Relaxed structures from a DFT study of interstitial H near the interface of pseudomorphic Al0.25Ga0.75N on GaN(0001)

They can include metastable forms and reference structures, such as a clean host or a free molecule. Learned potentials proposed many of the starting structures, and made any amorphous part.

A periodic cell (Al20Ga140HN160, net moment 1 μB), relaxed in r2SCAN:
321
Lattice="12.7344 0 0 0 11.0283 0 0 0 25.7721" pbc="T T T"
N -0.001 1.843 0.716
N 3.182 1.842 0.671
N 6.366 1.843 0.716
N 9.549 1.841 0.669
N 1.589 4.597 0.713
N 4.776 4.598 0.715
N 7.956 4.598 0.715
N 11.143 4.598 0.714
N -0.001 7.355 0.667
N 3.183 7.357 0.712
N 6.366 7.356 0.666
N 9.549 7.358 0.712
N 1.592 10.111 0.714
N 4.773 10.11 0.716
N 7.959 10.112 0.714
N 11.139 10.111 0.714
Ga 1.596 0.924 1.345
Ga 4.768 0.925 1.344
Ga 7.963 0.926 1.345
Ga 11.136 0.925 1.343
Ga 3.182 3.674 1.344
Ga 9.55 3.674 1.344
Ga 1.585 6.439 1.342
Ga 4.779 6.44 1.343
Ga 7.953 6.441 1.343
Ga 11.147 6.44 1.342
Ga -0.001 9.186 1.343
Ga 6.366 9.187 1.345
Ga -0.001 3.68 1.355
Ga 6.366 3.68 1.356
Ga 3.182 9.192 1.355
Ga 9.55 9.193 1.356
N 1.593 0.921 3.296
N 4.773 0.921 3.295
N 7.96 0.922 3.296
N 11.14 0.921 3.295
N -0.001 3.678 3.303
N 3.183 3.676 3.295
N 6.366 3.678 3.303
N 9.55 3.675 3.295
N 1.589 6.436 3.294
N 4.777 6.436 3.294
N 7.956 6.436 3.294
N 11.143 6.436 3.294
N -0.001 9.189 3.294
N 3.183 9.191 3.302
N 6.367 9.19 3.295
N 9.55 9.192 3.302
Ga -0.001 1.839 3.934
Ga 3.183 1.84 3.938
Ga 6.366 1.839 3.935
Ga 9.55 1.84 3.938
Ga 1.592 4.597 3.934
Ga 4.774 4.597 3.934
Ga 7.959 4.597 3.934
Ga 11.141 4.597 3.934
Ga -0.001 7.353 3.937
Ga 3.183 7.352 3.934
Ga 6.366 7.354 3.938
Ga 9.55 7.353 3.934
Ga 1.59 10.111 3.934
Ga 4.775 10.111 3.935
Ga 7.957 10.111 3.935
Ga 11.143 10.111 3.934
N -0.001 1.838 5.887
N 3.183 1.838 5.889
N 6.366 1.838 5.888
N 9.55 1.838 5.89
N 1.591 4.595 5.887
N 4.774 4.595 5.887
N 7.958 4.595 5.887
N 11.141 4.595 5.887
N -0.001 7.352 5.888
N 3.183 7.352 5.887
N 6.366 7.352 5.889
N 9.55 7.352 5.887
N 1.59 10.109 5.887
N 4.775 10.109 5.888
N 7.958 10.109 5.888
N 11.142 10.109 5.887
Ga 1.59 0.918 6.523
Ga 4.775 0.919 6.524
Ga 7.958 0.919 6.525
Ga 11.142 0.919 6.524
Ga -0.001 3.676 6.523
Ga 3.182 3.676 6.524
Ga 6.366 3.676 6.524
Ga 9.55 3.676 6.524
Ga 1.591 6.433 6.524
Ga 4.774 6.433 6.524
Ga 7.958 6.433 6.524
Ga 11.141 6.433 6.524
Ga -0.001 9.19 6.523
Ga 3.182 9.19 6.523
Ga 6.366 9.19 6.524
Ga 9.55 9.19 6.524
N 1.591 0.917 8.477
N 4.775 0.917 8.479
N 7.958 0.917 8.48
N 11.142 0.917 8.479
N -0.001 3.675 8.48
N 3.183 3.675 8.478
N 6.366 3.674 8.481
N 9.55 3.675 8.479
N 1.591 6.431 8.478
N 4.774 6.431 8.478
N 7.958 6.431 8.478
N 11.142 6.431 8.478
N 0 9.188 8.477
N 3.182 9.188 8.48
N 6.366 9.188 8.479
N 9.55 9.188 8.481
Ga 0 1.835 9.112
Ga 3.182 1.837 9.11
Ga 6.366 1.835 9.113
Ga 9.55 1.836 9.111
Ga 1.592 4.594 9.113
Ga 4.773 4.594 9.113
Ga 7.959 4.594 9.112
Ga 11.141 4.594 9.112
Ga 3.182 7.349 9.113
Ga 6.366 7.349 9.11
Ga 9.55 7.348 9.112
Ga -0.001 7.35 9.11
Ga 1.59 10.108 9.112
Ga 4.775 10.108 9.111
Ga 7.957 10.108 9.113
Ga 11.144 10.108 9.111
N 0 1.833 11.07
N 3.182 1.836 11.065
N 6.366 1.832 11.074
N 9.55 1.835 11.068
N 1.593 4.594 11.071
N 4.771 4.593 11.071
N 7.96 4.593 11.071
N 11.14 4.593 11.07
N -0.001 7.349 11.066
N 3.182 7.346 11.071
N 6.366 7.347 11.065
N 9.55 7.344 11.07
N 1.588 10.108 11.07
N 4.775 10.107 11.07
N 7.956 10.106 11.074
N 11.145 10.107 11.069
Ga 1.592 0.917 11.704
Ga 4.77 0.916 11.7
Ga 7.96 0.917 11.702
Ga 11.143 0.916 11.7
Ga 0 3.673 11.693
Ga 3.182 3.671 11.704
Ga 6.365 3.675 11.691
Ga 9.55 3.673 11.702
Ga 1.589 6.431 11.705
Ga 4.774 6.43 11.704
Ga 7.957 6.43 11.704
Ga 11.145 6.431 11.704
Ga 0 9.184 11.704
Ga 3.181 9.186 11.693
Ga 6.363 9.182 11.698
Ga 9.553 9.184 11.688
N 0 3.672 13.645
N 6.366 3.675 13.645
N 3.181 9.185 13.644
N 9.556 9.181 13.64
N 1.622 0.933 13.668
N 4.739 0.931 13.666
N 7.99 0.93 13.676
N 11.116 0.931 13.664
N 3.182 3.636 13.669
N 9.551 3.639 13.668
N 1.56 6.447 13.668
N 4.804 6.446 13.669
N 7.927 6.445 13.671
N 11.175 6.447 13.669
N 0 9.15 13.668
N 6.361 9.145 13.664
Ga 7.958 10.087 14.248
Ga 0.002 1.836 14.278
Al 3.18 1.835 14.266
Ga 6.356 1.838 14.261
Al 9.561 1.837 14.25
Ga 1.591 4.592 14.28
Ga 4.771 4.591 14.278
Ga 7.958 4.59 14.279
Ga 11.146 4.592 14.277
Al 0.001 7.348 14.267
Ga 3.181 7.348 14.278
Al 6.364 7.342 14.264
Ga 9.552 7.344 14.277
Ga 1.591 10.105 14.278
Ga 4.77 10.104 14.274
Ga 11.145 10.105 14.275
N 3.183 1.835 16.164
N 9.559 1.832 16.154
N 0.001 1.872 16.24
N 6.366 1.863 16.234
N 1.56 4.574 16.241
N 4.804 4.571 16.242
N 7.926 4.567 16.247
N 11.175 4.573 16.241
N 0 7.349 16.164
N 6.365 7.343 16.164
N 3.182 7.384 16.24
N 9.551 7.381 16.242
N 1.621 10.088 16.24
N 4.741 10.087 16.239
N 7.987 10.057 16.223
N 11.111 10.088 16.239
Ga 7.969 0.877 16.692
Ga 1.597 0.918 16.838
Ga 4.761 0.916 16.832
Ga 11.146 0.917 16.837
Al 0.002 3.674 16.838
Ga 3.179 3.666 16.842
Al 6.359 3.673 16.831
Ga 9.558 3.669 16.834
Ga 1.584 6.433 16.841
Ga 4.775 6.431 16.838
Ga 7.952 6.43 16.839
Ga 11.152 6.434 16.838
Ga 0.002 9.178 16.839
Al 3.178 9.185 16.836
Ga 6.353 9.169 16.825
Al 9.559 9.18 16.825
H 7.934 2.064 18.422
N 0 3.678 18.733
N 6.367 3.661 18.737
N 3.179 9.187 18.73
N 9.545 9.215 18.724
N 1.622 0.933 18.799
N 4.712 0.926 18.799
N 11.136 0.932 18.802
N 8.006 1.085 18.752
N 3.183 3.637 18.804
N 9.556 3.633 18.807
N 1.557 6.452 18.801
N 4.807 6.457 18.799
N 7.924 6.454 18.802
N 11.174 6.461 18.799
N -0.001 9.15 18.8
N 6.363 9.167 18.793
Al 3.158 1.841 19.41
Ga 0.02 1.85 19.412
Ga 1.585 4.596 19.41
Ga 4.771 4.604 19.409
Ga 7.954 4.599 19.421
Ga 11.158 4.605 19.41
Al 6.361 7.347 19.406
Al 0.002 7.354 19.407
Ga 3.177 7.358 19.409
Ga 9.553 7.355 19.408
Ga 7.957 10.022 19.427
Ga 1.595 10.104 19.409
Ga 4.748 10.098 19.415
Ga 11.152 10.105 19.415
Ga 6.22 1.87 19.489
Al 9.664 1.861 19.463
N 3.182 1.841 21.297
N 9.563 1.843 21.318
N 0 7.356 21.294
N 6.367 7.363 21.291
N 7.991 10.115 21.347
N 0.002 1.881 21.368
N 6.354 1.88 21.397
N 1.558 4.579 21.366
N 4.809 4.582 21.365
N 7.925 4.58 21.371
N 11.175 4.583 21.366
N 3.182 7.393 21.365
N 9.548 7.402 21.361
N 1.624 10.094 21.366
N 4.738 10.094 21.368
N 11.111 10.095 21.367
Ga 1.597 0.925 21.98
Ga 4.747 0.918 22.002
Ga 7.969 0.939 21.986
Ga 11.152 0.921 21.995
Al 0.001 3.682 21.978
Ga 3.181 3.674 21.978
Al 6.363 3.694 21.991
Ga 9.555 3.685 21.988
Ga 1.584 6.439 21.976
Ga 4.779 6.444 21.976
Ga 7.951 6.447 21.977
Ga 11.15 6.445 21.976
Ga 0.003 9.182 21.978
Al 3.177 9.19 21.978
Ga 6.357 9.188 21.98
Al 9.557 9.198 21.977
N 1.626 0.943 23.931
N 4.737 0.941 23.941
N 7.993 0.945 23.928
N 11.109 0.942 23.938
N 3.183 3.639 23.929
N 9.55 3.641 23.934
N 6.366 3.682 23.873
N 12.733 3.68 23.866
N 1.556 6.457 23.928
N 4.81 6.459 23.927
N 7.923 6.459 23.927
N 11.175 6.459 23.927
N 3.182 9.194 23.866
N 6.369 9.157 23.926
N 9.546 9.198 23.861
N 12.733 9.153 23.929
Ga 0.002 1.849 24.543
Ga 6.365 1.848 24.544
Al 9.552 1.843 24.55
Ga 1.587 4.597 24.537
Ga 4.776 4.599 24.541
Ga 7.955 4.6 24.543
Ga 11.148 4.599 24.54
Al -0.001 7.356 24.545
Ga 3.182 7.36 24.537
Al 6.366 7.356 24.545
Ga 9.55 7.362 24.537
Ga 1.595 10.11 24.539
Ga 4.768 10.107 24.544
Ga 7.962 10.112 24.542
Ga 11.139 10.109 24.541
Al 3.179 1.844 24.552

A periodic cell (Al20Ga140HN160, charge -1), relaxed in r2SCAN:
321
Lattice="12.7344 0 0 0 11.0283 0 0 0 25.7721" pbc="T T T"
N 0 1.843 0.719
N 3.179 1.841 0.673
N 6.364 1.841 0.714
N 9.55 1.839 0.67
N 1.588 4.596 0.713
N 4.774 4.596 0.715
N 7.955 4.597 0.714
N 11.144 4.596 0.715
N -0.001 7.353 0.668
N 3.181 7.355 0.713
N 6.363 7.355 0.672
N 9.551 7.356 0.717
N 1.591 10.11 0.714
N 4.771 10.107 0.718
N 7.959 10.107 0.716
N 11.14 10.107 0.718
Ga 1.595 0.923 1.336
Ga 4.768 0.923 1.332
Ga 7.962 0.923 1.331
Ga 11.136 0.923 1.332
Ga 3.181 3.672 1.335
Ga 6.365 3.677 1.343
Ga 9.549 3.672 1.331
Ga 12.733 3.678 1.347
Ga 1.585 6.437 1.333
Ga 4.777 6.437 1.335
Ga 7.952 6.438 1.331
Ga 11.146 6.437 1.334
Ga -0.001 9.185 1.334
Ga 3.181 9.191 1.346
Ga 6.365 9.186 1.336
Ga 9.549 9.191 1.348
N 1.591 0.921 3.294
N 4.771 0.921 3.292
N 7.959 0.922 3.291
N 11.139 0.921 3.292
N 3.181 3.676 3.293
N 6.365 3.678 3.299
N 9.549 3.676 3.291
N 12.733 3.678 3.301
N 1.588 6.436 3.292
N 4.774 6.436 3.293
N 7.955 6.436 3.292
N 11.143 6.436 3.293
N 3.181 9.191 3.3
N 6.365 9.19 3.294
N 9.549 9.192 3.302
N 12.733 9.189 3.293
Ga 3.182 1.84 3.93
Ga 6.365 1.839 3.925
Ga 9.549 1.84 3.928
Ga 12.732 1.839 3.927
Ga 1.591 4.597 3.928
Ga 4.773 4.597 3.926
Ga 7.958 4.597 3.925
Ga 11.139 4.597 3.926
Ga 3.181 7.353 3.927
Ga 6.365 7.354 3.93
Ga 9.549 7.353 3.926
Ga 12.732 7.354 3.931
Ga 1.589 10.111 3.928
Ga 4.774 10.111 3.927
Ga 7.956 10.112 3.927
Ga 11.142 10.111 3.927
N 3.181 1.84 5.885
N 6.365 1.839 5.882
N 9.549 1.84 5.884
N 12.732 1.839 5.883
N 1.59 4.597 5.884
N 4.773 4.597 5.883
N 7.957 4.597 5.881
N 11.14 4.597 5.883
N 3.181 7.354 5.883
N 6.365 7.354 5.885
N 9.549 7.353 5.883
N 12.733 7.354 5.885
N 1.589 10.111 5.884
N 4.773 10.111 5.883
N 7.957 10.111 5.883
N 11.141 10.111 5.883
Ga 1.589 0.92 6.52
Ga 4.773 0.92 6.519
Ga 7.956 0.921 6.519
Ga 11.141 0.92 6.519
Ga 3.181 3.678 6.52
Ga 6.365 3.678 6.518
Ga 9.549 3.678 6.518
Ga 12.732 3.678 6.519
Ga 1.59 6.435 6.521
Ga 4.772 6.435 6.519
Ga 7.957 6.434 6.518
Ga 11.14 6.435 6.519
Ga 3.181 9.192 6.52
Ga 6.365 9.193 6.519
Ga 9.549 9.192 6.519
Ga 12.732 9.193 6.52
N 1.589 0.92 8.473
N 4.773 0.92 8.472
N 7.957 0.92 8.472
N 11.141 0.92 8.472
N 3.181 3.678 8.472
N 6.364 3.678 8.473
N 9.549 3.678 8.471
N 12.733 3.678 8.475
N 1.59 6.435 8.473
N 4.772 6.435 8.472
N 7.957 6.435 8.47
N 11.141 6.435 8.472
N 3.181 9.192 8.476
N 6.364 9.193 8.472
N 9.549 9.192 8.474
N 12.733 9.193 8.473
Ga 3.181 1.839 9.11
Ga 6.365 1.838 9.111
Ga 9.549 1.84 9.109
Ga 12.733 1.838 9.112
Ga 1.591 4.598 9.112
Ga 4.772 4.598 9.112
Ga 7.958 4.598 9.11
Ga 11.14 4.598 9.112
Ga 3.181 7.354 9.114
Ga 6.365 7.354 9.108
Ga 9.549 7.353 9.111
Ga 12.733 7.355 9.111
Ga 1.589 10.112 9.115
Ga 4.774 10.112 9.113
Ga 7.956 10.111 9.112
Ga 11.142 10.112 9.112
N -0.001 1.836 11.064
N 3.18 1.839 11.059
N 6.364 1.836 11.062
N 9.55 1.839 11.057
N 1.593 4.6 11.064
N 4.77 4.599 11.063
N 7.96 4.599 11.061
N 11.14 4.599 11.063
N -0.001 7.356 11.06
N 3.181 7.353 11.066
N 6.365 7.354 11.056
N 9.549 7.351 11.061
N 1.588 10.114 11.068
N 4.775 10.112 11.064
N 7.955 10.11 11.064
N 11.144 10.112 11.064
Ga 1.591 0.923 11.714
Ga 4.771 0.921 11.708
Ga 7.958 0.92 11.705
Ga 11.14 0.921 11.708
Ga 0 3.676 11.696
Ga 3.18 3.675 11.707
Ga 6.365 3.678 11.693
Ga 9.55 3.676 11.704
Ga 1.588 6.437 11.71
Ga 4.775 6.438 11.707
Ga 7.956 6.437 11.705
Ga 11.143 6.438 11.707
Ga 3.182 9.193 11.702
Ga 6.363 9.188 11.708
Ga 9.551 9.191 11.697
Ga 12.732 9.192 11.713
N 0.003 3.675 13.636
N 6.363 3.678 13.631
N 3.181 9.195 13.645
N 9.554 9.188 13.637
N 1.62 0.94 13.669
N 4.739 0.937 13.661
N 7.988 0.934 13.656
N 11.111 0.938 13.66
N 3.178 3.639 13.66
N 9.552 3.643 13.655
N 1.559 6.455 13.666
N 4.803 6.457 13.659
N 7.926 6.454 13.657
N 11.174 6.458 13.659
N 6.36 9.152 13.66
N 12.732 9.16 13.668
Al 3.183 1.839 14.28
Ga 6.364 1.839 14.28
Al 9.549 1.839 14.265
Ga 12.729 1.839 14.295
Ga 1.59 4.597 14.288
Ga 4.769 4.599 14.275
Ga 7.957 4.597 14.278
Ga 11.148 4.601 14.274
Ga 3.183 7.357 14.29
Al 6.367 7.351 14.276
Ga 9.548 7.351 14.29
Al 12.733 7.358 14.276
Ga 1.59 10.113 14.293
Ga 4.775 10.113 14.294
Ga 7.957 10.101 14.276
Ga 11.138 10.114 14.295
N 9.546 1.84 16.145
N 3.185 1.839 16.17
N 6.366 1.874 16.221
N 12.726 1.875 16.247
N 1.561 4.583 16.238
N 4.791 4.586 16.215
N 7.926 4.575 16.219
N 11.191 4.589 16.213
N 6.367 7.343 16.165
N 0.001 7.363 16.166
N 3.182 7.396 16.241
N 9.548 7.379 16.24
N 1.621 10.098 16.244
N 4.746 10.096 16.245
N 7.988 10.068 16.215
N 11.105 10.098 16.247
Ga 7.963 0.903 16.821
Al 0.001 3.68 16.843
Ga 3.183 3.672 16.85
Al 6.354 3.683 16.819
Ga 9.565 3.679 16.82
Ga 4.779 6.437 16.849
Ga 11.151 6.438 16.848
Al 3.184 9.199 16.85
Al 9.547 9.182 16.846
Ga 1.595 0.93 16.858
Ga 4.781 0.932 16.874
Ga 11.112 0.936 16.879
Ga 1.584 6.443 16.851
Ga 7.951 6.418 16.872
Ga 6.367 9.175 16.851
Ga 12.729 9.194 16.856
N 7.985 0.839 18.733
N 0.016 3.681 18.732
N 6.3 3.713 18.675
N 9.63 3.69 18.731
N 3.182 9.203 18.739
N 9.556 9.164 18.735
N 1.617 0.949 18.811
N 4.765 0.954 18.822
N 11.057 0.968 18.829
N 3.171 3.641 18.804
N 7.924 6.416 18.821
N 1.557 6.462 18.806
N 4.794 6.46 18.804
N 11.189 6.468 18.801
N 6.356 9.126 18.804
N 12.728 9.171 18.81
Al 3.195 1.84 19.41
Ga 12.704 1.848 19.41
Ga 6.471 1.898 19.44
Ga 7.958 4.47 19.44
Ga 1.587 4.595 19.41
Ga 4.769 4.597 19.399
Ga 11.169 4.606 19.395
Al 6.372 7.329 19.41
Ga 9.541 7.334 19.409
Al -0.001 7.369 19.409
Ga 3.183 7.372 19.41
Ga 1.595 10.118 19.411
Ga 4.78 10.123 19.409
Ga 7.962 10.074 19.395
Ga 11.114 10.131 19.41
Al 9.41 1.917 19.453
H 7.976 2.745 20.052
N 3.176 1.839 21.303
N 0.001 7.352 21.3
N 6.362 7.359 21.304
N 9.59 1.815 21.36
N 0.005 1.878 21.373
N 6.327 1.854 21.424
N 1.558 4.577 21.371
N 4.808 4.576 21.368
N 7.925 4.621 21.425
N 11.174 4.577 21.365
N 3.181 7.389 21.371
N 9.554 7.398 21.373
N 1.623 10.091 21.373
N 4.734 10.085 21.372
N 7.99 10.092 21.366
N 11.115 10.086 21.374
Ga 1.596 0.927 21.969
Ga 4.752 0.914 21.983
Ga 7.963 0.932 21.974
Ga 11.152 0.914 21.985
Ga 3.186 3.668 21.968
Al 6.373 3.673 21.979
Ga 9.541 3.666 21.975
Al 12.73 3.676 21.969
Ga 1.584 6.436 21.968
Ga 4.784 6.435 21.968
Ga 11.145 6.435 21.967
Ga 7.953 6.456 21.983
Al 3.181 9.188 21.971
Ga 6.364 9.189 21.966
Al 9.551 9.196 21.969
Ga 12.733 9.181 21.969
N 1.625 0.94 23.933
N 4.728 0.933 23.948
N 7.992 0.938 23.942
N 3.182 3.636 23.932
N 9.552 3.639 23.942
N 6.363 3.678 23.879
N 12.733 3.677 23.868
N 1.555 6.453 23.931
N 4.809 6.455 23.932
N 7.923 6.468 23.949
N 11.177 6.455 23.931
N 0 9.148 23.932
N 3.18 9.188 23.869
N 6.363 9.153 23.932
N 9.551 9.194 23.869
N 11.117 0.934 23.95
Ga 0.001 1.843 24.534
Al 3.179 1.838 24.543
Ga 6.362 1.84 24.525
Al 9.553 1.837 24.536
Ga 1.586 4.593 24.526
Ga 4.777 4.594 24.53
Ga 7.954 4.599 24.525
Ga 11.144 4.595 24.529
Al -0.001 7.352 24.537
Ga 3.182 7.356 24.527
Al 6.364 7.357 24.542
Ga 9.551 7.362 24.531
Ga 1.593 10.108 24.528
Ga 4.768 10.106 24.532
Ga 7.96 10.108 24.529
Ga 11.14 10.106 24.533

A periodic cell (Al20Ga140HN160, charge -1), relaxed in r2SCAN:
321
Lattice="12.7344 0 0 0 11.0283 0 0 0 25.7721" pbc="T T T"
N 0 1.843 0.716
N 3.183 1.841 0.668
N 6.367 1.843 0.712
N 9.552 1.841 0.668
N 1.59 4.597 0.714
N 4.777 4.596 0.715
N 7.957 4.596 0.715
N 11.145 4.597 0.714
N 0 7.355 0.668
N 3.183 7.357 0.714
N 6.367 7.354 0.667
N 9.552 7.357 0.714
N 1.593 10.111 0.715
N 4.773 10.111 0.712
N 7.961 10.111 0.712
N 11.142 10.111 0.715
Ga 1.597 0.924 1.335
Ga 4.771 0.924 1.333
Ga 7.964 0.924 1.333
Ga 11.137 0.924 1.335
Ga 0 3.679 1.349
Ga 3.183 3.673 1.335
Ga 6.367 3.678 1.347
Ga 9.551 3.673 1.335
Ga 1.586 6.439 1.336
Ga 4.78 6.439 1.335
Ga 7.954 6.439 1.335
Ga 11.148 6.439 1.336
Ga 0 9.187 1.336
Ga 3.184 9.193 1.347
Ga 6.367 9.187 1.333
Ga 9.55 9.193 1.347
N 1.593 0.922 3.292
N 4.773 0.923 3.291
N 7.961 0.923 3.291
N 11.141 0.922 3.292
N 0 3.679 3.3
N 3.183 3.676 3.292
N 6.367 3.678 3.299
N 9.551 3.676 3.292
N 1.589 6.436 3.292
N 4.777 6.437 3.292
N 7.957 6.437 3.292
N 11.145 6.436 3.292
N 0 9.19 3.293
N 3.183 9.193 3.299
N 6.367 9.191 3.29
N 9.551 9.193 3.299
Ga 0 1.84 3.929
Ga 3.184 1.84 3.932
Ga 6.367 1.839 3.928
Ga 9.551 1.84 3.932
Ga 1.592 4.598 3.93
Ga 4.774 4.598 3.928
Ga 7.96 4.598 3.928
Ga 11.142 4.598 3.93
Ga 0 7.354 3.934
Ga 3.183 7.354 3.929
Ga 6.367 7.355 3.931
Ga 9.551 7.354 3.929
Ga 1.591 10.112 3.929
Ga 4.776 10.112 3.928
Ga 7.958 10.112 3.928
Ga 11.143 10.112 3.929
N 0 1.841 5.883
N 3.183 1.841 5.884
N 6.367 1.84 5.882
N 9.551 1.841 5.884
N 1.591 4.597 5.884
N 4.775 4.597 5.882
N 7.96 4.597 5.882
N 11.143 4.597 5.884
N 0 7.354 5.886
N 3.183 7.354 5.883
N 6.367 7.354 5.883
N 9.552 7.354 5.883
N 1.591 10.112 5.883
N 4.775 10.112 5.881
N 7.959 10.112 5.881
N 11.143 10.112 5.883
Ga 1.591 0.922 6.523
Ga 4.775 0.922 6.521
Ga 7.959 0.922 6.521
Ga 11.143 0.922 6.523
Ga 0 3.678 6.525
Ga 3.183 3.679 6.523
Ga 6.367 3.679 6.522
Ga 9.551 3.679 6.523
Ga 1.592 6.435 6.524
Ga 4.775 6.435 6.52
Ga 7.959 6.435 6.52
Ga 11.142 6.435 6.524
Ga 0 9.193 6.522
Ga 3.183 9.192 6.522
Ga 6.367 9.193 6.52
Ga 9.551 9.192 6.522
N 1.59 0.923 8.473
N 4.774 0.923 8.471
N 7.96 0.923 8.471
N 11.144 0.923 8.473
N 0 3.678 8.479
N 3.182 3.68 8.473
N 6.367 3.682 8.475
N 9.552 3.68 8.473
N 1.591 6.434 8.475
N 4.775 6.436 8.47
N 7.959 6.436 8.47
N 11.143 6.434 8.475
N 0 9.192 8.473
N 3.182 9.192 8.474
N 6.367 9.193 8.47
N 9.552 9.192 8.474
Ga 0 1.839 9.121
Ga 3.182 1.841 9.114
Ga 6.367 1.841 9.113
Ga 9.552 1.841 9.114
Ga 1.593 4.597 9.121
Ga 4.772 4.6 9.115
Ga 7.962 4.6 9.115
Ga 11.141 4.597 9.121
Ga 0 7.354 9.116
Ga 3.183 7.352 9.114
Ga 6.367 7.354 9.111
Ga 9.551 7.352 9.114
Ga 1.589 10.114 9.115
Ga 4.776 10.113 9.112
Ga 7.958 10.113 9.112
Ga 11.145 10.114 9.115
N 0 1.837 11.073
N 3.181 1.843 11.059
N 6.367 1.843 11.06
N 9.553 1.843 11.059
N 1.594 4.597 11.072
N 4.769 4.604 11.064
N 7.966 4.604 11.064
N 11.141 4.597 11.072
N 3.183 7.348 11.063
N 9.552 7.348 11.063
N 0 7.354 11.064
N 6.367 7.354 11.056
N 1.586 10.117 11.063
N 4.775 10.113 11.059
N 7.959 10.113 11.059
N 11.149 10.117 11.063
Ga 1.596 0.924 11.72
Ga 4.774 0.924 11.706
Ga 7.961 0.924 11.706
Ga 11.138 0.924 11.72
Ga 0 3.677 11.708
Ga 3.186 3.675 11.72
Ga 6.367 3.688 11.691
Ga 9.549 3.675 11.72
Ga 1.591 6.435 11.716
Ga 4.779 6.441 11.717
Ga 7.956 6.441 11.717
Ga 11.144 6.435 11.716
Ga 0 9.192 11.714
Ga 3.178 9.191 11.689
Ga 6.367 9.192 11.705
Ga 9.556 9.191 11.689
N 4.746 0.942 13.65
N 7.989 0.942 13.65
N 6.367 3.704 13.622
N 3.167 9.185 13.62
N 6.367 9.163 13.648
N 9.567 9.185 13.62
N 1.628 0.941 13.676
N 11.107 0.941 13.676
N 3.188 3.641 13.676
N 9.546 3.641 13.676
N 0 3.675 13.65
N 1.56 6.447 13.671
N 11.175 6.448 13.671
N 4.809 6.466 13.672
N 7.926 6.466 13.672
N 0 9.154 13.668
Ga 0 1.836 14.3
Al 3.2 1.834 14.299
Al 9.536 1.834 14.299
Ga 6.367 1.862 14.266
Ga 1.594 4.591 14.297
Ga 4.78 4.608 14.295
Ga 7.955 4.608 14.295
Ga 11.14 4.591 14.297
Al 0 7.351 14.279
Ga 3.181 7.359 14.291
Al 6.367 7.378 14.297
Ga 9.554 7.359 14.291
Ga 1.593 10.11 14.291
Ga 4.762 10.107 14.266
Ga 7.973 10.107 14.266
Ga 11.142 10.11 14.291
N 3.216 1.825 16.188
N 9.519 1.825 16.188
N 6.368 1.974 16.176
N 4.801 4.611 16.248
N 7.934 4.611 16.248
N 0.001 7.347 16.172
N 3.167 7.381 16.245
N 6.368 7.402 16.187
N 9.568 7.381 16.245
N 1.607 10.092 16.245
N 4.666 10.053 16.175
N 8.069 10.053 16.175
N 11.128 10.092 16.245
N 0.001 1.869 16.252
N 1.562 4.567 16.25
N 11.173 4.567 16.25
Ga 1.62 0.927 16.849
Ga 11.115 0.927 16.849
Al 0 3.669 16.849
Ga 3.2 3.655 16.85
Al 6.367 3.712 16.834
Ga 9.535 3.655 16.85
Al 3.164 9.185 16.834
Al 9.571 9.185 16.834
Ga 4.879 0.867 16.884
Ga 7.856 0.867 16.884
Ga 1.585 6.427 16.851
Ga 11.15 6.427 16.851
Ga 4.791 6.472 16.851
Ga 7.944 6.472 16.851
Ga 0 9.184 16.851
Ga 6.367 9.318 16.884
H 6.368 0.007 17.486
N 0 3.681 18.743
N 6.367 3.679 18.736
N 3.185 9.195 18.735
N 9.55 9.195 18.735
N 1.619 0.943 18.813
N 11.116 0.943 18.813
N 3.177 3.647 18.813
N 9.558 3.647 18.813
N 1.558 6.458 18.811
N 4.805 6.45 18.815
N 7.93 6.45 18.815
N 11.178 6.458 18.811
N 0 9.156 18.812
N 4.706 0.964 18.865
N 8.029 0.964 18.865
N 6.367 9.115 18.865
Ga 0.001 1.846 19.409
Ga 6.368 1.838 19.412
Al 3.167 1.852 19.424
Al 9.569 1.852 19.424
Ga 1.586 4.6 19.41
Ga 4.78 4.59 19.407
Ga 7.955 4.59 19.407
Ga 11.149 4.6 19.41
Al 6.368 7.337 19.425
Al 0.001 7.358 19.409
Ga 3.187 7.366 19.408
Ga 9.548 7.366 19.408
Ga 1.602 10.111 19.408
Ga 4.78 10.117 19.412
Ga 7.955 10.117 19.412
Ga 11.133 10.111 19.408
N 3.172 1.849 21.319
N 9.564 1.849 21.319
N 6.368 7.342 21.32
N 0.001 7.358 21.302
N 0.001 1.881 21.375
N 6.368 1.882 21.382
N 1.557 4.583 21.374
N 4.807 4.577 21.374
N 7.928 4.577 21.374
N 11.178 4.583 21.374
N 3.184 7.394 21.374
N 9.552 7.394 21.373
N 1.625 10.095 21.373
N 4.74 10.093 21.382
N 7.995 10.093 21.382
N 11.11 10.094 21.373
Ga 1.595 0.926 21.977
Ga 4.766 0.928 21.966
Ga 7.969 0.928 21.966
Ga 11.14 0.926 21.977
Al 0 3.681 21.973
Ga 3.181 3.676 21.976
Al 6.367 3.679 21.974
Ga 9.554 3.676 21.976
Ga 1.586 6.443 21.971
Ga 4.779 6.436 21.975
Ga 7.956 6.436 21.975
Ga 11.15 6.443 21.971
Ga 0 9.188 21.97
Al 3.184 9.194 21.974
Ga 6.367 9.183 21.966
Al 9.55 9.194 21.974
N 1.625 0.941 23.937
N 4.739 0.943 23.932
N 7.995 0.943 23.933
N 11.11 0.941 23.937
N 3.183 3.641 23.937
N 9.552 3.641 23.937
N 0 3.679 23.87
N 6.367 3.681 23.871
N 1.556 6.457 23.932
N 4.808 6.456 23.936
N 7.927 6.455 23.936
N 11.178 6.457 23.932
N 0 9.153 23.932
N 3.182 9.193 23.871
N 6.367 9.152 23.932
N 9.553 9.193 23.871
Ga 0 1.846 24.533
Al 3.184 1.841 24.539
Ga 6.367 1.845 24.526
Al 9.551 1.841 24.539
Ga 1.588 4.597 24.531
Ga 4.779 4.596 24.532
Ga 7.956 4.596 24.532
Ga 11.147 4.597 24.531
Al 0 7.356 24.539
Ga 3.183 7.36 24.531
Al 6.367 7.355 24.538
Ga 9.552 7.36 24.531
Ga 1.595 10.11 24.531
Ga 4.772 10.111 24.526
Ga 7.962 10.111 24.526
Ga 11.14 10.11 24.531
